Relaxed crystal structures

ZrNi2 (Fd-3m), relaxed in r2SCAN:
{"group": "Fd-3m", "origin": 2, "cell": {"a": 6.914}, "sites": [["Zr", "8a", 0.125, 0.125, 0.125], ["Ni", "16d", 0.5, 0.5, 0.5]]}

NiBe2 (Fd-3m), relaxed in r2SCAN:
{"group": "Fd-3m", "origin": 2, "cell": {"a": 5.841}, "sites": [["Ni", "8a", 0.125, 0.125, 0.125], ["Be", "16d", 0.5, 0.5, 0.5]]}

TaNi2 (Fd-3m), relaxed in r2SCAN:
{"group": "Fd-3m", "origin": 2, "cell": {"a": 6.724}, "sites": [["Ta", "8a", 0.125, 0.125, 0.125], ["Ni", "16d", 0.5, 0.5, 0.5]]}

TaNi2 (Fd-3m), no spin, relaxed in r2SCAN:
{"group": "Fd-3m", "origin": 2, "cell": {"a": 6.714}, "sites": [["Ta", "8a", 0.125, 0.125, 0.125], ["Ni", "16d", 0.5, 0.5, 0.5]]}

CeNi2 (Fd-3m), relaxed in r2SCAN:
{"group": "Fd-3m", "origin": 2, "cell": {"a": 7.165}, "sites": [["Ce", "8a", 0.125, 0.125, 0.125], ["Ni", "16d", 0.5, 0.5, 0.5]]}

NiBe (Fd-3m), relaxed in r2SCAN:
{"group": "Fd-3m", "origin": 2, "cell": {"a": 5.278}, "sites": [["Ni", "8a", 0.125, 0.125, 0.125], ["Be", "8b", 0.375, 0.375, 0.375]]}

NbNi2 (Fd-3m), relaxed in r2SCAN:
{"group": "Fd-3m", "origin": 2, "cell": {"a": 6.746}, "sites": [["Nb", "8a", 0.125, 0.125, 0.125], ["Ni", "16d", 0.5, 0.5, 0.5]]}

VNi2 (Fd-3m), relaxed in r2SCAN:
{"group": "Fd-3m", "origin": 2, "cell": {"a": 6.533}, "sites": [["V", "8a", 0.125, 0.125, 0.125], ["Ni", "16d", 0.5, 0.5, 0.5]]}
